Relaxed structures: amorphous Si38Ge34Al28 oxide

A learned potential made each cell by melting and quenching, and DFT then relaxed it at 0 K.

A cell of the glass, with its volume free (Al10Ge12O65Si13), relaxed in r2SCAN+rVV10:
100
Lattice="11.6886 0 0 0 11.6886 0 0 0 11.6886" pbc="T T T"
Si 6.634 3.707 0.121
Ge 5.85 11.479 0.161
Si 10.843 2.029 0.332
O 0.345 7.405 0.266
O 9.753 0.716 0.558
O 8.12 7.17 0.644
O 9.016 9.671 0.602
O 2.376 9.082 0.835
Ge 3.086 10.665 0.785
O 4.78 10.364 0.987
Al 8.207 1.419 1.057
O 7.031 0.127 1.51
O 2.444 0.443 1.457
Si 8.518 8.462 1.504
O 6.364 3.842 1.728
O 11.184 2.59 1.773
O 7.196 8.996 2.342
O 8.428 2.376 2.44
O 9.801 8.093 2.511
O 0.035 5.179 2.709
Ge 7.213 10.643 2.933
O 11.52 10.773 2.886
Si 7.27 3.339 2.998
Al 11.421 3.479 3.224
Ge 11.02 6.613 3.35
Al 10.813 9.284 3.474
O 8.802 10.873 3.535
O 7.896 4.629 3.723
O 0.297 7.978 3.729
O 3.867 1.498 3.871
O 0.966 2.161 3.891
O 5.833 11.183 3.862
Ge 0.201 0.358 4.01
O 6.404 2.474 4.084
Ge 5.447 1.098 4.478
O 10.261 3.67 4.485
O 9.806 6.271 4.551
Si 9.141 4.783 4.771
O 1.703 11.598 4.822
Ge 2.415 1.522 4.852
O 10.591 0.691 5.066
O 10.153 9.508 5.153
Al 9.314 11.228 5.226
O 7.828 0.073 5.881
O 8.51 4.812 6.239
O 5.455 0.951 6.309
O 2.85 2.045 6.419
Ge 10.449 8.996 6.82
O 7.578 2.484 6.913
O 4.483 5.64 6.935
Si 7.08 0.971 6.96
O 0.395 8.578 7.296
O 10.012 10.656 7.3
Al 3.92 1.083 7.432
O 6.854 7.068 7.427
O 9.441 7.726 7.404
Si 8.023 3.924 7.496
Si 5.835 5.909 7.878
O 2.431 7.063 8.016
O 3.202 11.339 8.046
O 6.663 4.567 8.124
Si 3.538 5.91 8.261
Si 8.044 7.771 8.28
O 7.061 0.373 8.421
O 10.123 1.371 8.418
Si 1.101 7.792 8.523
O 7.674 9.281 8.51
O 4.661 2.107 8.63
O 9.159 3.951 8.593
Si 10.545 11.56 8.592
O 0.384 11.229 8.84
O 0.332 3.302 8.867
O 2.856 4.588 8.875
Al 2.016 10.785 9.126
Al 10.337 2.893 9.229
O 4.855 6.354 9.157
O 0.094 6.782 9.271
Al 7.735 10.766 9.312
O 8.265 6.952 9.668
O 1.602 8.951 9.659
Ge 1.632 3.798 9.814
O 9.525 10.959 9.814
Ge 4.518 2.399 10.281
O 2.698 2.53 10.645
O 6.831 10.68 10.759
O 2.558 11.25 10.77
Ge 11.613 6.084 10.889
O 10.098 2.951 10.969
O 5.21 3.794 11.002
O 1.103 4.826 11.147
Si 8.453 6.194 11.078
O 7.511 4.918 11.237
O 9.993 5.7 11.24
O 0.397 1.372 11.273
O 4.73 1.065 11.424
O 7.282 2.24 11.533
Ge 1.006 8.922 11.461
Al 10.035 10.785 11.531
Al 2.029 1.104 11.565
O 11.658 10.249 11.562

A cell of the glass, with its volume free (Al10Ge12O67Si14), relaxed in r2SCAN+rVV10:
103
Lattice="11.272 0 0 0 11.272 0 0 0 11.272" pbc="T T T"
O 4.739 4.079 0.115
Al 6.506 5.03 0.147
O 9.657 6.35 0.123
Si 8.333 7.284 0.279
O 2.116 8.637 0.394
Si 1.279 9.99 0.736
O 2.136 0.113 0.763
Si 9.773 4.919 0.851
Si 3.281 7.612 0.855
Al 5.116 10.103 1.047
O 3.61 2.249 1.128
O 6.816 10.049 1.165
O 8.226 4.776 1.48
O 4.435 8.512 1.635
O 5.879 5.264 1.841
O 8.114 7.666 1.847
Si 3.077 0.806 1.88
Ge 4.804 3.774 1.959
O 10.849 4.86 1.995
O 2.773 6.582 2.017
O 4.388 11.223 2.151
O 0.75 9.816 2.258
Ge 7.452 9.16 2.504
O 6.191 3.013 2.814
Ge 7.279 4.484 2.941
O 3.558 4.289 3.052
O 8.865 10.036 3.087
O 2.306 1.042 3.293
Si 3.165 5.824 3.396
Al 4.485 8.526 3.441
O 10.577 0.843 3.631
Al 10.647 4.279 3.589
O 8.881 3.623 3.727
O 6.163 8.894 3.651
Si 1.236 9.183 3.688
O 0.709 3.206 3.82
O 0.408 7.8 3.826
O 2.839 8.965 3.787
O 4.518 6.731 3.95
Ge 0.842 1.549 4.102
O 7.057 5.693 4.194
Ge 9.434 11.019 4.369
O 2.122 5.815 4.596
O 8.218 1.283 4.826
O 10.552 5.455 4.836
O 0.649 10.139 4.881
Si 5.739 6.161 5.02
Ge 0.565 6.551 5.022
Si 8.738 2.803 5.147
O 5.904 10.945 5.572
O 5.042 4.931 5.748
O 0.918 1.246 5.946
O 10.19 2.864 5.867
O 8.876 10.44 5.913
O 7.638 3.518 6.036
O 6.048 7.39 6.034
O 3.067 10.683 6.045
Al 7.442 0.221 6.104
Al 1.382 10.748 6.345
Ge 4.49 0.251 6.367
O 0.596 7.166 6.636
O 4.616 1.945 6.751
Si 11.142 2.129 6.976
Al 4.694 4.525 7.375
O 7.731 5.846 7.647
O 7.347 1.037 7.699
Ge 7.621 4.141 7.669
Ge 6.524 7.151 7.724
O 10.249 1.11 7.767
O 0.812 3.002 7.924
O 3.09 4.315 7.863
O 0.946 10.362 7.96
O 6.011 3.539 8.12
O 7.807 8.315 8.11
O 4.916 11.232 8.152
Al 5.585 1.758 8.269
O 5.142 6.03 8.322
Ge 1.024 6.945 8.311
O 2.602 7.599 8.445
O 8.942 3.493 8.58
Al 8.843 0.718 8.684
Si 1.815 3.983 8.749
O 5.26 8.394 8.655
O 9.476 10.243 8.901
O 0.959 5.342 9.043
O 11.12 7.958 9.144
Al 4.064 7.153 9.185
Ge 11.218 9.697 9.174
Si 8.226 9.242 9.338
Ge 5.382 10.028 9.303
O 7.082 10.369 9.572
O 4.724 1.924 9.826
O 2.398 3.29 10.145
O 8.705 1.495 10.204
Si 8.689 3.093 10.181
O 7.271 3.745 10.555
O 8.709 8.599 10.698
O 4.461 10.143 10.721
Si 3.827 2.819 10.767
O 0.2 10.213 10.821
O 7.022 6.597 10.876
O 3.91 6.86 10.874
O 9.91 3.716 11.052

A cell of the glass, with its volume free (Al10Ge12O65Si13), relaxed in r2SCAN+rVV10:
100
Lattice="11.4308 0 0 0 11.4308 0 0 0 11.4308" pbc="T T T"
O 10.86 8.882 0.059
O 0.584 4.307 0.519
O 8.232 2.317 1.003
O 2.781 2.832 1.002
O 4.926 7.105 0.975
Ge 10.977 10.505 0.962
Si 8.658 5.322 1.194
O 8.777 6.91 1.167
Ge 3.724 5.875 1.267
Ge 5.077 8.799 1.327
Al 1.725 1.385 1.397
O 7.181 4.773 1.43
Al 9.971 8.066 1.494
O 0.989 11.142 1.591
O 2.3 6.76 1.789
O 9.673 9.836 2.039
Al 7.056 3.151 2.052
Ge 0.016 4.107 2.171
O 9.801 4.661 2.164
O 6.597 8.901 2.232
O 4.295 4.656 2.311
O 3.847 9.543 2.319
O 11.287 7.524 2.41
Al 3.745 2.969 2.48
O 5.489 2.338 2.578
O 0.447 2.425 2.581
O 2.779 1.273 2.843
Si 1.142 6.731 2.927
O 7.506 0.465 3.222
O 0.802 5.174 3.286
Al 8.62 10.54 3.359
O 8.008 3.183 3.48
Al 5.92 1.03 3.694
Al 1.617 1.984 3.947
Ge 6.637 8.358 3.937
Si 4.085 9.909 3.916
O 2.672 3.398 4.072
O 4.823 11.292 4.115
O 9.624 0.4 4.251
O 6.671 6.632 4.28
O 1.635 7.394 4.327
Ge 8.434 1.866 4.442
O 8.074 9.234 4.364
O 11.409 9.861 4.472
O 5.038 8.738 4.564
O 2.701 9.972 4.724
Ge 1.362 8.932 5.064
O 0.813 1.19 5.231
O 6.683 1.721 5.243
O 3.993 5.408 5.205
Ge 11.063 11.389 5.247
Si 3.242 3.986 5.499
Ge 5.656 5.888 5.501
O 9.393 2.743 5.615
O 4.367 2.809 5.769
O 6.481 4.371 5.847
Si 5.914 2.884 6.152
O 2.134 3.971 6.613
O 1.113 8.83 6.768
O 10.379 11.026 6.791
O 5.595 6.96 6.885
Si 9.544 3.243 7.153
O 10.891 4.017 7.36
O 6.103 2.498 7.703
O 1.117 6.344 7.733
O 8.368 4.183 7.842
Al 1.029 4.615 7.786
O 9.349 1.813 7.917
Si 1.642 7.821 7.932
O 3.273 7.969 7.939
Si 10.016 0.382 8.137
Si 4.543 6.986 8.124
O 3.944 5.484 8.313
O 7.059 9.274 8.488
Ge 7.048 3.499 8.76
O 11.373 0.659 9.004
O 9.808 8.482 9.046
O 8.994 10.941 9.021
O 1.013 8.42 9.341
Si 8.511 9.431 9.274
O 0.965 4.179 9.548
O 5.335 7.384 9.497
O 3.412 3.019 9.73
Ge 4.286 4.483 9.706
O 6.05 4.562 9.732
O 7.692 2.455 9.97
Si 11.037 8.006 10.008
Ge 6.232 8.78 10.012
Si 11.197 1.299 10.463
O 10.276 2.652 10.502
Al 11.02 4.762 10.539
O 10.895 6.491 10.451
O 7.878 8.993 10.75
Al 2.084 3.459 10.888
O 1.174 1.698 11.107
Si 8.745 2.917 11.073
O 9.136 4.592 11.124
O 3.323 5.192 11.083
O 5.213 9.605 11.189
O 10.294 0.28 11.366

A cell of the glass, with its volume free (Al10Ge12O67Si14), relaxed in r2SCAN+rVV10:
103
Lattice="11.8703 0 0 0 11.8703 0 0 0 11.8703" pbc="T T T"
Ge 6.9 2.167 0.081
Ge 6.202 6.53 0.093
Si 7.43 11.196 0.115
O 7.786 5.841 0.231
Ge 9.803 8.945 0.342
O 11.413 9.656 0.319
O 0.102 3.211 0.355
O 8.735 10.291 0.367
Ge 1.059 1.797 0.594
O 6.399 8.157 0.641
Si 5.253 9.335 0.573
O 7.755 0.802 0.727
O 6.1 10.677 0.881
Si 0.024 11.012 1.04
Si 11.3 4.528 1.058
O 5.043 5.798 1.124
O 7.028 3.446 1.255
O 3.919 3.413 1.46
O 9.629 7.894 1.73
O 4.148 9.196 1.729
O 1.528 10.694 1.8
O 0.591 5.328 1.852
O 10.112 4.07 2.045
O 1.709 7.722 2.097
Si 4.372 4.794 2.178
Al 2.504 9.212 2.168
O 10.904 11.554 2.185
O 1.114 1.416 2.358
Si 1.633 6.236 2.687
O 3.078 5.514 2.781
Ge 6.736 3.306 2.97
Al 2.059 0.006 3.174
Al 11.42 0.937 3.258
O 6.07 1.706 3.258
Ge 9.106 8.365 3.327
O 7.757 9.444 3.258
O 5.447 4.43 3.359
Si 9.814 3.64 3.591
O 3.492 0.821 3.675
O 10.458 2.186 3.824
O 8.188 3.578 3.848
O 2.749 10.049 3.799
O 5.45 11.174 4.048
O 10.564 9.106 4.056
Si 5.005 0.962 4.184
O 1.197 6.367 4.234
O 8.716 7.042 4.348
O 0.715 0.085 4.392
Al 6.953 10.227 4.517
O 10.406 4.749 4.576
Ge 4.166 10.106 4.776
Al 9.691 6.08 5.377
O 5.668 9.181 5.446
Si 10.95 8.868 5.609
O 7.854 11.193 5.578
O 5.137 1.301 5.733
Ge 0.888 6.28 5.895
O 11.182 7.23 5.869
O 0.381 9.79 5.949
Si 0.305 11.432 5.918
O 10.614 0.002 6.013
O 3.646 10.298 6.443
O 0.572 4.696 6.514
O 9.717 9.283 6.576
Ge 9.219 10.988 6.618
O 9.079 5.771 6.923
O 2.025 7.102 6.912
O 1.226 0.278 6.989
Ge 5.132 9.635 7.206
Al 5.148 0.96 7.417
O 5.875 11.136 7.739
Al 2.063 1.46 7.877
O 8.394 3.243 8.013
Si 0.548 4.292 8.122
O 3.678 1.215 8.195
Ge 9.317 4.71 8.225
O 8.803 11.424 8.212
O 1.315 2.903 8.301
O 3.752 5.552 8.262
O 5.299 8.387 8.301
O 6.565 1.476 8.397
Si 2.455 6.487 8.406
O 10.902 4.123 8.615
Al 7.237 11.716 8.817
O 6.009 4.013 8.906
O 1.196 5.564 8.898
Si 7.143 2.927 8.976
O 2.789 7.684 9.414
Al 4.724 4.935 9.538
O 8.674 5.539 9.614
Al 4.44 8.013 9.803
O 5.336 6.498 10.374
O 7.072 11.31 10.433
O 7.704 2.633 10.478
O 3.9 4.04 10.76
O 9.547 7.869 10.868
O 4.587 9.242 10.987
Ge 9.216 6.155 11.126
O 5.21 1.858 11.603
O 2.602 1.876 11.698
O 10.662 5.424 11.745
O 0.336 0.328 11.824
Si 3.918 2.841 11.8

A cell of the glass, with its volume free (Al10Ge12O65Si13), relaxed in r2SCAN+rVV10:
100
Lattice="10.8623 0 0 0 10.8623 0 0 0 10.8623" pbc="T T T"
O 9.02 3.01 0.186
Ge 4.255 2.169 0.308
O 2.504 2.459 0.358
Al 4.431 5.419 0.403
O 6.953 6.861 0.366
O 7.345 9.614 0.38
Si 8.338 1.571 0.473
Si 8.023 8.113 0.461
Si 9.708 4.322 0.838
O 2.405 8.484 0.766
Si 1.343 9.721 0.937
O 0.371 3.933 1.219
Ge 4.088 8.466 1.2
Si 1.916 3.554 1.388
O 5.95 4.748 1.416
O 2.894 4.877 1.366
O 10.798 9.192 1.438
O 4.358 6.758 1.663
O 4.941 2.307 1.947
Ge 7.36 5.978 1.854
O 8.638 7.66 1.927
O 2.043 10.817 1.889
O 8.251 1.288 2.043
O 8.703 4.855 2.011
O 4.64 9.486 2.461
O 2.094 2.825 2.84
Ge 5.595 3.688 2.842
Al 9.854 8.715 2.781
O 10.636 1.101 2.921
Al 3.293 5.849 2.923
Al 1.455 1.103 3.024
Si 9.141 0.676 3.279
O 6.574 6.393 3.326
O 8.906 9.978 3.458
O 4.148 4.385 3.634
O 1.524 5.78 3.703
O 3.239 7.525 3.748
O 6.995 3.645 3.861
O 10.158 3.853 4.003
O 0.147 8.169 3.966
Al 4.422 8.93 4.115
Ge 1.609 7.476 4.439
Al 3.036 2.887 4.482
O 2.094 1.259 4.645
O 8.629 1.509 4.595
Ge 8.572 3.229 4.61
O 6.015 8.57 4.713
Si 6.47 7.045 4.801
Ge 0.594 4.635 4.878
O 4.512 2.285 5.238
O 3.427 9.525 5.397
O 2.052 3.946 5.468
O 5.202 6.277 5.524
O 7.81 6.638 5.619
O 10.763 10.6 5.868
O 10.684 5.758 6.014
Al 1.177 0.875 6.089
O 8.616 3.869 6.216
O 1.758 7.447 6.182
O 8.18 9.998 6.538
Si 5.093 1.783 6.634
O 0.397 2.327 6.673
O 6.685 1.684 6.804
Ge 7.985 5.358 6.826
O 10.136 8.241 6.831
Si 9.742 9.801 6.765
O 4.946 0.054 6.926
Si 0.346 7.054 6.894
Si 3.478 10.055 6.918
Si 5.237 5.934 7.099
O 2.312 0.231 7.236
Al 6.831 10.84 7.175
O 6.394 4.844 7.381
O 3.848 5.25 7.532
O 4.28 2.423 7.886
O 5.593 7.303 7.935
O 3.479 8.951 8.123
Ge 0.562 3.019 8.217
O 8.606 6.221 8.195
O 9.894 10.335 8.432
O 0.543 6.623 8.45
Ge 3.649 3.877 8.568
O 10.093 4.057 8.559
O 1.947 3.897 8.831
O 6.898 10.305 8.859
Ge 10.028 5.726 9.057
Ge 4.429 7.883 9.11
O 0.41 1.734 9.373
Si 10.757 0.284 9.63
Al 8.452 9.873 9.616
O 3.928 6.454 9.944
O 8.985 8.262 10.036
O 4.493 3.822 10.21
O 1.036 10.265 10.279
Al 6.027 10.655 10.445
O 9.339 0.407 10.547
O 4.463 0.62 10.494
O 4.956 8.915 10.511
O 6.909 1.358 10.686
O 9.811 5.647 10.764

A cell of the glass, with its volume free (Al10Ge12O67Si14), relaxed in r2SCAN+rVV10:
103
Lattice="11.23 0 0 0 11.23 0 0 0 11.23" pbc="T T T"
O 2.63 3.251 0.056
O 9.347 9.586 0.119
O 6.409 0.88 0.256
O 6.784 5.074 0.341
O 3.367 0.792 0.373
O 10.312 0.935 0.372
O 1.597 5.536 0.516
O 5.855 7.643 0.552
Al 8.683 5.579 0.749
O 0.459 8.228 0.669
Si 7.368 8.456 0.675
O 10.466 5.861 0.839
O 4.12 5.349 0.955
O 8.311 7.231 0.998
Si 3.936 10.632 0.989
Si 2.934 2.107 1.169
O 11.169 3.173 1.242
Al 5.61 6.073 1.327
Ge 10.539 9.379 1.343
Al 6.697 0.023 1.711
Ge 0.032 1.405 1.734
Ge 0.324 4.756 1.65
O 7.182 9.616 1.72
O 2.911 9.681 1.75
O 8.754 4.328 1.992
O 0.402 10.667 1.971
O 4.052 2.775 2.094
O 1.746 1.613 2.166
O 4.967 11.141 2.253
O 7.844 1.018 2.496
O 9.776 8.921 2.866
Al 1.777 10.009 2.983
O 6.211 3.6 3.113
O 5.786 6.327 3.061
O 1.05 5.104 3.185
O 10.414 1.423 3.286
Ge 7.827 4.117 3.394
Si 4.708 3.118 3.516
Si 8.891 1.157 3.649
Al 4.658 0.134 4.025
O 0.915 8.9 3.994
O 10.514 6.763 4.142
Si 10.614 8.395 4.17
O 4.005 4.401 4.261
O 2.966 10.679 4.262
O 4.673 1.815 4.419
O 8.374 2.634 4.399
O 8.153 5.355 4.513
Ge 4.856 5.921 4.461
Si 0.384 5.669 4.564
O 6.103 10.649 4.632
O 8.697 0.087 4.838
O 3.837 7.24 4.952
O 11.001 4.367 5.317
O 1.428 6.425 5.518
O 10.024 8.871 5.604
Si 7.302 10.936 5.628
O 5.776 5.613 6.022
Ge 2.628 10.521 6.026
Al 7.611 5.694 6.081
Si 2.662 7.295 6.081
Ge 8.115 2.479 6.207
O 1.273 0.276 6.458
O 7.082 1.132 6.496
O 2.418 8.857 6.469
O 4.143 0.028 6.58
O 9.775 2.331 6.65
O 7.535 9.721 6.644
Si 10.805 3.615 6.729
O 7.408 3.967 6.804
O 8.256 7.003 6.926
Ge 8.888 8.613 6.909
O 4.729 2.938 7.27
O 0.94 2.992 7.311
Al 5.668 4.344 7.358
O 3.03 6.527 7.452
O 10.016 4.701 7.66
Ge 4.365 1.328 7.791
Ge 1.232 1.335 7.888
O 9.472 9.084 8.463
O 2.824 1.347 8.627
O 5.654 0.696 8.803
O 0.033 0.733 8.938
O 6.098 5.094 8.875
Si 3.171 6.788 9.046
O 4.509 7.644 9.222
Si 10.048 4.702 9.287
O 8.5 0.492 9.571
O 11.068 5.916 9.572
O 3.251 5.269 9.679
O 7.228 2.955 9.797
O 10.23 3.197 9.762
O 1.921 7.496 9.809
Al 8.695 9.886 9.765
Ge 6.872 1.241 9.918
Al 10.112 1.478 9.986
Si 7.037 4.54 10.038
O 8.615 5.175 10.051
Al 5.365 8.579 10.329
O 7.163 9.015 10.275
Ge 0.618 6.852 10.841
O 4.646 9.946 10.992
Si 3.015 4.814 11.201
